Relaxed surfaces of CeNi4Si (Cmmm)

Miller indices refer to the conventional cell with roughly a = 5.1 Å, b = 8.2 Å, c = 3.9 Å. A slab's termination, or an adsorbate's site, needn't be the most stable one. Unless it was free, the lattice is the bulk crystal's, which may come from another functional.

A (110) slab with N added as an adsorbate (Ce4NNi16Si4), relaxed in RPBE with the first 12 atoms held:
25
Lattice="4.0512 4.8555 0 -4.0512 4.8555 0 0 0 22.8027" pbc="T T F"
Ni 0 1.97 6.795
Ni 0 6.826 6.795
Si -2.026 5.642 7.27
Si 2.026 5.642 7.27
Ni -2.026 3.174 7.352
Ni 2.026 3.174 7.352
Ni 0 4.503 7.757
Ni 0 9.358 7.757
Ce 0 2.155 9.412
Ni -2.026 4.583 9.412
Ni 2.026 4.583 9.412
Ce 0 7.01 9.412
Ni 0.001 4.646 11.007
Ni -0.001 9.501 11.007
Si 2.026 3.489 11.514
Si -2.026 3.543 11.583
Ni 2.026 5.915 11.622
Ni -2.026 5.917 11.657
Ni -0.015 2.341 12.239
Ni 0.015 7.196 12.239
Ni 2.026 2.576 13.637
Ni -2.026 2.602 13.651
Ce 0.124 4.821 13.938
Ce 3.927 4.821 13.938
N 2.026 4.148 14.679

A (110) slab with N added as an adsorbate (Ce4NNi16Si4), relaxed in RPBE with the first 12 atoms held:
25
Lattice="4.0512 4.8555 0 -4.0512 4.8555 0 0 0 22.8027" pbc="T T F"
Ni 0 1.97 6.795
Ni 0 6.826 6.795
Si -2.026 5.642 7.27
Si 2.026 5.642 7.27
Ni -2.026 3.174 7.352
Ni 2.026 3.174 7.352
Ni 0 4.503 7.757
Ni 0 9.358 7.757
Ce 0 2.155 9.412
Ni -2.026 4.583 9.412
Ni 2.026 4.583 9.412
Ce 0 7.01 9.412
Ni 0.004 4.643 10.986
Ni -0.004 9.498 10.986
Ni -2.026 5.963 11.512
Si -2.026 3.538 11.574
Ni 2.026 5.924 11.579
Si 2.026 3.546 11.662
Ni -0.018 2.361 12.235
Ni 0.018 7.216 12.235
Ni 2.026 7.243 13.63
Ni -2.026 7.219 13.676
Ce -3.906 4.815 13.929
Ce -0.145 4.815 13.929
N -2.026 5.581 14.609
